Relaxed structures: Pnma NiSi(011) on P21/c Ba3P14(010)

2 cells of NiSi(011) on 1 of Ba3P14(010), with [01-1] along [100]; the film is strained by +0.8% and −2.3% in the plane and +1.1% along its normal. The learned potential PET-MAD placed the film on the substrate, for up to three pairs of terminations. DFT then relaxed up to 6 Å on each side of the interface, with the rest of the substrate held and the rest of the film rigid, and the same atoms of each slab alone.

The interface (9 Ba, 40 Ni, 42 P and 40 Si atoms), relaxed in r2SCAN+rVV10:
131
Lattice="6.5364 0 0 -0.0787 9.9853 0 0 0 48" pbc="T T F"
P 4.263 3.497 6.819
P 5.753 2.147 7.704
P 4.533 0.358 8.051
P 2.745 3.337 8.31
Ba 4.973 5.82 8.831
P 2.938 1.266 9.146
P 5.939 3.013 9.743
P 3.857 2.959 10.319
Ba 6.534 0.029 10.556
P 2.52 6.875 10.602
P 0.498 6.824 11.307
P 3.567 8.584 11.598
P 3.822 6.453 12.4
Ba 1.342 3.729 12.477
P 2.104 9.506 12.88
P 0.879 7.731 13.284
P 5.725 1.393 13.419
P 2.417 6.385 14.052
P 4.187 2.739 14.187
P 5.412 4.513 14.592
Ba 4.557 8.749 15.024
P 0.589 1.471 15.06
P 0.321 3.589 15.881
P 3.825 1.83 16.157
P 5.85 1.869 16.876
Ba 3.229 4.993 16.984
P 0.608 8.117 17.092
P 2.633 8.155 17.811
P 6.136 6.396 18.087
Ba 1.901 1.236 18.944
P 5.869 8.515 18.908
P 1.046 5.472 19.377
P 2.271 7.247 19.781
P 4.04 3.6 19.916
P 0.733 8.593 20.549
P 5.579 2.254 20.684
P 4.351 0.483 21.103
Ba 5.151 6.22 21.548
P 2.65 3.545 21.576
P 2.913 1.425 22.401
P 5.961 3.146 22.667
P 3.941 3.135 23.404
Ba -0.046 9.948 23.428
P 2.694 7.118 23.499
P 0.636 6.89 24.238
P 3.694 8.777 24.582
P 4.161 6.706 25.13
Ba 1.306 3.876 25.307
P 2.045 9.63 25.878
P 0.93 7.712 26.287
P 2.898 6.639 27.026
Si 5.854 3.761 27.864
Si 5.886 8.757 27.9
Si 2.634 4.603 28.135
Si 2.568 9.587 28.088
Ni 3.877 7.814 28.635
Ni 3.93 2.901 28.773
Ni 0.651 0.421 28.865
Ni 0.609 5.399 28.858
Ni 4.568 0.338 29.016
Ni 1.276 2.972 28.969
Ni 4.551 5.333 29.101
Ni 1.258 7.958 29.112
Si 5.869 2.065 29.746
Si 2.607 1.346 29.778
Si 5.83 7.026 29.754
Si 2.569 6.295 29.909
Si 4.264 3.813 30.818
Si 0.954 4.425 30.82
Si 4.217 8.784 30.751
Si 0.957 9.473 30.85
Ni 5.627 0.444 31.556
Ni 2.338 2.847 31.593
Ni 5.582 5.446 31.608
Ni 2.287 7.842 31.624
Ni 2.927 0.354 31.888
Ni 6.143 2.919 31.946
Ni 6.104 7.927 31.909
Ni 2.864 5.347 31.973
Si 0.974 1.296 32.722
Si 4.226 1.976 32.729
Si 0.908 6.293 32.734
Si 4.186 6.997 32.731
Si 2.525 3.792 33.69
Si 5.788 4.494 33.688
Si 2.486 8.785 33.69
Si 5.749 9.487 33.688
Ni 3.881 0.443 34.484
Ni 0.585 2.851 34.486
Ni 3.842 5.436 34.484
Ni 0.545 7.844 34.486
Ni 1.168 0.357 34.828
Ni 4.423 2.944 34.825
Ni 1.129 5.349 34.828
Ni 4.384 7.936 34.825
Si 5.756 1.301 35.624
Si 2.485 2.001 35.621
Si 5.717 6.294 35.624
Si 2.446 6.994 35.621
Si 0.819 3.799 36.568
Si 4.079 4.489 36.566
Si 0.78 8.792 36.568
Si 4.039 9.482 36.566
Ni 2.181 0.438 37.361
Ni 5.427 2.865 37.361
Ni 2.142 5.43 37.361
Ni 5.388 7.857 37.361
Ni 5.997 0.345 37.691
Ni 2.712 2.951 37.69
Ni 5.957 5.337 37.691
Ni 2.673 7.944 37.69
Si 4.059 1.324 38.46
Si 0.784 1.978 38.46
Si 4.02 6.317 38.46
Si 0.744 6.97 38.46
Si 5.765 3.805 39.5
Si 2.487 4.484 39.498
Si 5.726 8.798 39.5
Si 2.447 9.476 39.498
Ni 0.579 0.469 40.23
Ni 3.827 2.833 40.226
Ni 0.54 5.462 40.23
Ni 3.787 7.826 40.226
Ni 4.464 0.386 40.462
Ni 1.18 2.907 40.467
Ni 4.425 5.379 40.462
Ni 1.141 7.9 40.467
Si 2.501 1.242 41.209
Si 5.758 2.055 41.207
Si 2.461 6.234 41.209
Si 5.719 7.048 41.207

The slab of P21/c Ba3P14(010) alone (9 Ba and 42 P atoms), relaxed in r2SCAN+rVV10:
51
Lattice="6.5364 0 0 -0.0787 9.9853 0 0 0 33.6" pbc="T T F"
P 4.263 3.497 6.64
P 5.753 2.147 7.524
P 4.533 0.358 7.871
P 2.745 3.337 8.13
Ba 4.973 5.82 8.651
P 2.938 1.266 8.966
P 5.939 3.013 9.564
P 3.857 2.959 10.139
Ba 6.534 0.029 10.376
P 2.52 6.875 10.422
P 0.498 6.824 11.128
P 3.567 8.584 11.418
P 3.822 6.453 12.22
Ba 1.342 3.729 12.297
P 2.104 9.506 12.7
P 0.879 7.731 13.104
P 5.725 1.393 13.239
P 2.417 6.385 13.873
P 4.187 2.739 14.008
P 5.412 4.513 14.412
Ba 4.557 8.749 14.845
P 0.589 1.471 14.881
P 0.321 3.589 15.701
P 3.825 1.83 15.977
P 5.85 1.869 16.697
Ba 3.229 4.993 16.804
P 0.608 8.117 16.912
P 2.633 8.155 17.632
P 6.136 6.396 17.907
P 5.869 8.515 18.728
Ba 1.901 1.236 18.764
P 1.046 5.472 19.197
P 2.271 7.247 19.601
P 4.04 3.6 19.736
P 0.733 8.593 20.369
P 5.579 2.254 20.505
P 4.348 0.47 20.889
P 2.63 3.508 21.375
Ba 5.11 6.255 21.375
P 2.899 1.378 22.192
P 5.945 3.155 22.488
P 3.922 3.086 23.19
Ba 6.438 9.945 23.281
P 2.583 7.011 23.442
P 0.511 6.964 24.051
P 3.505 8.71 24.62
Ba 1.486 4.185 24.997
P 3.732 6.652 25.463
P 1.926 9.619 25.753
P 0.713 7.833 26.107
P 2.218 6.498 26.968

The strained slab of Pnma NiSi(011) alone (40 Ni and 40 Si atoms), relaxed in r2SCAN+rVV10:
80
Lattice="6.5364 0 0 -0.0787 9.9853 0 0 0 26.88" pbc="T T F"
Si 5.864 3.715 6.813
Si 2.588 4.542 6.814
Si 5.825 8.707 6.813
Si 2.548 9.534 6.813
Ni 0.666 0.394 7.61
Ni 3.912 2.87 7.601
Ni 0.626 5.387 7.61
Ni 3.873 7.863 7.601
Ni 4.559 0.319 7.828
Ni 1.271 2.942 7.83
Ni 4.519 5.312 7.828
Ni 1.232 7.934 7.83
Si 2.609 1.284 8.581
Si 5.869 1.981 8.579
Si 2.57 6.277 8.581
Si 5.83 6.973 8.579
Si 4.296 3.807 9.595
Si 1.023 4.445 9.598
Si 4.257 8.8 9.595
Si 0.984 9.437 9.598
Ni 5.662 0.431 10.387
Ni 2.373 2.831 10.386
Ni 5.623 5.424 10.387
Ni 2.333 7.823 10.386
Ni 2.946 0.346 10.723
Ni 6.196 2.913 10.722
Ni 2.907 5.339 10.723
Ni 6.157 7.906 10.722
Si 1.003 1.283 11.512
Si 4.264 1.982 11.511
Si 0.964 6.276 11.512
Si 4.225 6.975 11.511
Si 2.59 3.775 12.475
Si 5.853 4.476 12.473
Si 2.551 8.767 12.475
Si 5.814 9.469 12.473
Ni 3.946 0.425 13.269
Ni 0.65 2.833 13.272
Ni 3.907 5.418 13.269
Ni 0.611 7.826 13.272
Ni 1.233 0.339 13.614
Ni 4.489 2.926 13.611
Ni 1.194 5.332 13.614
Ni 4.449 7.919 13.611
Si 5.821 1.283 14.41
Si 2.55 1.983 14.407
Si 5.782 6.276 14.41
Si 2.511 6.976 14.407
Si 0.884 3.781 15.354
Si 4.144 4.471 15.351
Si 0.845 8.774 15.354
Si 4.104 9.464 15.351
Ni 2.247 0.42 16.147
Ni 5.492 2.847 16.146
Ni 2.207 5.413 16.147
Ni 5.453 7.84 16.146
Ni 6.062 0.327 16.476
Ni 2.777 2.934 16.476
Ni 6.023 5.32 16.476
Ni 2.738 7.926 16.476
Si 4.124 1.306 17.246
Si 0.849 1.96 17.246
Si 4.085 6.299 17.246
Si 0.81 6.953 17.246
Si 5.83 3.788 18.285
Si 2.552 4.466 18.284
Si 5.791 8.78 18.285
Si 2.513 9.459 18.284
Ni 0.644 0.452 19.015
Ni 3.892 2.815 19.012
Ni 0.605 5.444 19.015
Ni 3.853 7.808 19.012
Ni 4.529 0.368 19.247
Ni 4.49 5.361 19.247
Ni 1.246 2.89 19.253
Ni 1.206 7.883 19.253
Si 2.566 1.224 19.995
Si 5.823 2.038 19.992
Si 2.527 6.217 19.995
Si 5.784 7.03 19.992
